Relaxed crystal structures

LiLa2RuO6 (P21/c), relaxed in PBE:
{"group": "P2_1/c", "cell": {"a": 5.561, "b": 5.781, "c": 9.62, "beta": 125.17}, "sites": [["Li", "2a", 0, 0, 0], ["La", "4e", 0.2375, 0.0585, 0.7488], ["Ru", "2d", 0.5, 0, 0.5], ["O", "4e", 0.1691, 0.19, 0.4563], ["O", "4e", 0.2646, 0.7166, 0.452], ["O", "4e", 0.3451, 0.0259, 0.2581]]}

LiNiCrF6 (P42nm), relaxed in PBE:
{"group": "P4_2nm", "cell": {"a": 4.674, "c": 9.124}, "sites": [["Li", "2a", 0, 0, 0], ["Ni", "2a", 0, 0, 0.3292], ["Cr", "2a", 0, 0, 0.6665], ["F", "4c", 0.309, 0.309, 0.006], ["F", "4c", 0.3066, 0.3066, 0.3248], ["F", "4c", 0.2928, 0.2928, 0.6651]]}

LiCr(CN2)2 (Pnnm), relaxed in PBE:
{"group": "Pnnm", "cell": {"a": 9.367, "b": 5.63, "c": 3.134}, "sites": [["Cr", "2a", 0, 0, 0], ["Li", "2d", 0, 0.5, 0.5], ["C", "4g", 0.2503, 0.329, 0], ["N", "4g", 0.1214, 0.304, 0], ["N", "4g", 0.3822, 0.3575, 0]]}

LiCr(CN2)2 (C2/c), relaxed in PBE:
{"group": "C2/c", "cell": {"a": 10.129, "b": 6.41, "c": 5.483, "beta": 111.34}, "sites": [["Cr", "4e", 0, 0.1161, 0.25], ["Li", "4e", 0, 0.6196, 0.25], ["C", "8f", 0.2468, 0.1301, 0.7317], ["N", "8f", 0.1152, 0.1104, 0.6507], ["N", "8f", 0.3746, 0.1493, 0.8076]]}

Li2MnTeO6 (P-31c), relaxed in PBE:
{"group": "P-31c", "cell": {"a": 5.07, "c": 9.661}, "sites": [["Te", "2a", 0, 0, 0.25], ["Mn", "2c", "1/3", "2/3", 0.25], ["Li", "4f", "1/3", "2/3", 0.5538], ["O", "12i", 0.3032, 0.3425, 0.1387]]}

LiMnCrF6 (R3), relaxed in PBE:
{"group": "R3", "cell": {"a": 5.161, "c": 14.499}, "sites": [["Cr", "3a", 0, 0, 0], ["Mn", "3a", 0, 0, 0.5059], ["Li", "3a", 0, 0, 0.3082], ["F", "9b", 0.2741, 0.3349, 0.0736], ["F", "9b", 0.6958, 0.6841, 0.922]]}

LiMnCrF6 (Immm), relaxed in PBE:
{"group": "Immm", "cell": {"a": 5.666, "b": 5.938, "c": 7.882}, "sites": [["Cr", "2a", 0, 0, 0], ["Mn", "2c", 0.5, 0.5, 0], ["Li", "2b", 0.5, 0, 0], ["F", "8n", 0.2573, 0.2205, 0], ["F", "4i", 0, 0, 0.2439]]}

LiMnCrF6 (C2/c), relaxed in PBE:
{"group": "C2/c", "cell": {"a": 9.835, "b": 5.686, "c": 10.099, "beta": 110.26}, "sites": [["Mn", "4e", 0, 0.2275, 0.25], ["Cr", "4c", 0.25, 0.25, 0], ["Li", "4b", 0, 0.5, 0], ["F", "8f", 0.8773, 0.2645, 0.3875], ["F", "8f", 0.1187, 0.507, 0.387], ["F", "8f", 0.131, 0.9895, 0.382]]}

LiMnCrF6 (P2/c), relaxed in PBE:
{"group": "P2/n", "cell": {"a": 5.695, "b": 5.685, "c": 8.179, "beta": 91.21}, "sites": [["Li", "2a", 0, 0, 0], ["Cr", "2e", 0.75, 0.7541, 0.75], ["Mn", "2f", 0.25, 0.2771, 0.75], ["F", "4g", 0.9919, 1.0022, 0.7696], ["F", "4g", 0.7576, 0.7725, 0.9894], ["F", "4g", 0.5097, 0.5201, 0.7461]]}
